Relaxed structures: R-3m PtCoO2(0001) on P63/mmc K3As(0001)

4 cells of PtCoO2(0001) on 1 of K3As(0001), with [2-1-10] along [11-20]; the film is strained by +2.2% and +2.2% in the plane and −0.7% along its normal. The learned potential PET-MAD placed the film on the substrate, for up to three pairs of terminations. DFT then relaxed up to 6 Å on each side of the interface, with the rest of the substrate held and the rest of the film rigid, and the same atoms of each slab alone.

The interface (5 As, 8 Co, 15 K, 16 O and 8 Pt atoms), relaxed in r2SCAN+rVV10:
52
Lattice="5.7547 0 0 -2.8774 4.9838 0 0 0 50.4" pbc="T T F"
K 0.006 3.327 7.391
K 0.006 0.001 9.149
As 2.871 1.655 9.143
K -0.001 3.322 10.889
K 2.877 1.661 12.573
K 0 0 14.282
As 0 3.322 14.282
K 2.877 1.661 15.991
K 0 3.322 17.658
K 0 0 19.367
As 2.877 1.661 19.367
K 0 3.322 21.076
K 2.877 1.661 22.743
K 0 0 24.452
As 0 3.322 24.452
K 2.877 1.661 26.161
K 0.008 3.325 27.978
As 2.893 1.664 29.375
K 0.023 0.008 31.072
K 0.032 3.328 31.289
O 0.03 1.653 33.204
O 2.908 1.665 33.225
O -1.42 4.164 33.204
O 1.481 4.164 33.204
Co 2.908 0.011 34.138
Co -1.414 2.493 34.137
Co 1.476 2.492 34.137
Co 0.031 0.004 34.157
O 1.47 0.836 35.095
O 4.345 0.836 35.095
O 0.031 3.326 35.093
O 2.908 3.325 35.095
Pt 1.471 0.836 37.073
Pt 4.344 0.836 37.073
Pt 0.03 3.327 37.071
Pt 2.908 3.325 37.073
O 1.468 0.835 39.075
O 4.346 0.835 39.075
O 0.03 3.326 39.075
O 2.907 3.326 39.075
Co 0.03 1.665 40.014
Co 2.907 1.665 40.014
Co -1.409 4.156 40.014
Co 1.468 4.156 40.014
O 0.029 0.004 40.931
O 2.907 0.004 40.931
O -1.409 2.495 40.931
O 1.468 2.495 40.931
Pt 0.015 0.014 43.002
Pt 2.893 0.014 43.002
Pt -1.423 2.506 43.002
Pt 1.454 2.506 43.002

The slab of P63/mmc K3As(0001) alone (5 As and 15 K atoms), relaxed in r2SCAN+rVV10:
20
Lattice="5.7547 0 0 -2.8774 4.9838 0 0 0 38.4" pbc="T T F"
K 0.006 3.327 7.23
K 0.006 0.001 8.988
As 2.871 1.655 8.983
K -0.001 3.322 10.728
K 2.877 1.661 12.412
K 0 0 14.121
As 0 3.322 14.121
K 2.877 1.661 15.831
K 0 3.322 17.497
K 0 0 19.206
As 2.877 1.661 19.206
K 0 3.322 20.916
K 2.877 1.661 22.582
K 0 0 24.291
As 0 3.322 24.291
K 2.877 1.661 26
K 0.004 3.324 27.671
As 2.878 1.657 29.428
K -2.874 4.982 29.406
K 0.004 3.325 31.17

The strained slab of R-3m PtCoO2(0001) alone (8 Co, 16 O and 8 Pt atoms), relaxed in r2SCAN+rVV10:
32
Lattice="5.7547 0 0 -2.8774 4.9838 0 0 0 23.04" pbc="T T F"
O 0.031 1.667 6.643
O 2.909 1.666 6.643
O -1.407 4.158 6.643
O 1.47 4.158 6.643
Co 0.032 0.005 7.503
Co 2.91 0.004 7.503
Co -1.407 2.496 7.503
Co 1.471 2.496 7.503
O 1.47 0.835 8.476
O 4.348 0.836 8.477
O 0.032 3.327 8.476
O 2.909 3.328 8.476
Pt 1.47 0.835 10.453
Pt 4.347 0.835 10.454
Pt 0.031 3.327 10.454
Pt 2.909 3.327 10.454
O 1.469 0.835 12.453
O 4.347 0.835 12.453
O 0.031 3.327 12.453
O 2.908 3.327 12.453
Co 0.031 1.665 13.393
Co 2.908 1.665 13.393
Co -1.408 4.157 13.393
Co 1.469 4.157 13.393
O 0.03 0.004 14.309
O 2.908 0.004 14.309
O -1.408 2.496 14.309
O 1.469 2.496 14.309
Pt 0.016 0.014 16.381
Pt 2.894 0.014 16.381
Pt -1.423 2.506 16.381
Pt 1.455 2.506 16.381

The interface (5 As, 8 Co, 15 K, 16 O and 8 Pt atoms), relaxed in r2SCAN+rVV10:
52
Lattice="5.7547 0 0 -2.8774 4.9838 0 0 0 50.4" pbc="T T F"
K 0.006 3.327 7.551
K 0.006 0.001 9.309
As 2.871 1.655 9.303
K -0.001 3.322 11.049
K 2.877 1.661 12.733
K 0 0 14.442
As 0 3.322 14.442
K 2.877 1.661 16.151
K 0 3.322 17.818
K 0 0 19.527
As 2.877 1.661 19.527
K 0 3.322 21.236
K 2.877 1.661 22.903
K 0 0 24.612
As 0 3.322 24.612
K 2.877 1.661 26.322
K 0.014 3.314 27.8
K 5.732 0.036 30.229
As 2.849 1.702 30.233
K -0.024 3.364 30.717
Pt 2.861 1.696 32.765
Pt -0.021 1.621 33.116
Pt -1.519 4.222 33.124
Pt 1.483 4.237 33.116
O 2.87 1.688 35.09
O -0.005 1.702 35.191
O -1.434 4.173 35.193
O 1.421 4.171 35.191
Co -0.005 0.026 36.112
Co 2.872 0.035 36.091
Co 1.441 2.513 36.09
Co 4.303 2.513 36.091
O 1.438 0.86 37.042
O 4.304 0.86 37.042
O -0.006 3.349 37.046
O 2.871 3.342 37.043
Pt 1.432 0.856 39.041
Pt 4.31 0.856 39.041
Pt -0.006 3.348 39.041
Pt 2.871 3.348 39.041
O 1.432 0.855 41.012
O 4.309 0.855 41.012
O -0.007 3.347 41.012
O 2.87 3.347 41.012
Co -0.009 1.687 41.984
Co 2.869 1.687 41.984
Co -1.447 4.179 41.984
Co 1.43 4.179 41.984
O -0.009 0.027 42.83
O 2.869 0.027 42.83
O -1.447 2.519 42.83
O 1.43 2.519 42.83

The strained slab of R-3m PtCoO2(0001) alone (8 Co, 16 O and 8 Pt atoms), relaxed in r2SCAN+rVV10:
32
Lattice="5.7547 0 0 -2.8774 4.9838 0 0 0 23.04" pbc="T T F"
Pt -0.005 1.685 6.686
Pt 2.872 1.685 6.685
Pt -1.444 4.177 6.685
Pt 1.434 4.177 6.686
O -0.009 1.686 8.707
O 2.869 1.687 8.706
O -1.447 4.179 8.706
O 1.43 4.179 8.707
Co -0.009 0.025 9.646
Co 2.869 0.025 9.646
Co -1.448 2.517 9.645
Co 1.43 2.517 9.646
O 1.43 0.856 10.592
O 4.307 0.856 10.592
O -0.009 3.348 10.592
O 2.869 3.347 10.592
Pt 1.428 0.856 12.592
Pt 4.306 0.856 12.592
Pt -0.01 3.348 12.592
Pt 2.867 3.348 12.592
O 1.428 0.855 14.563
O 4.305 0.855 14.563
O -0.011 3.347 14.563
O 2.867 3.347 14.563
Co -0.013 1.687 15.535
Co 2.865 1.687 15.535
Co -1.451 4.179 15.535
Co 1.426 4.179 15.535
O -0.013 0.027 16.381
O 2.865 0.027 16.381
O -1.451 2.519 16.381
O 1.426 2.519 16.381
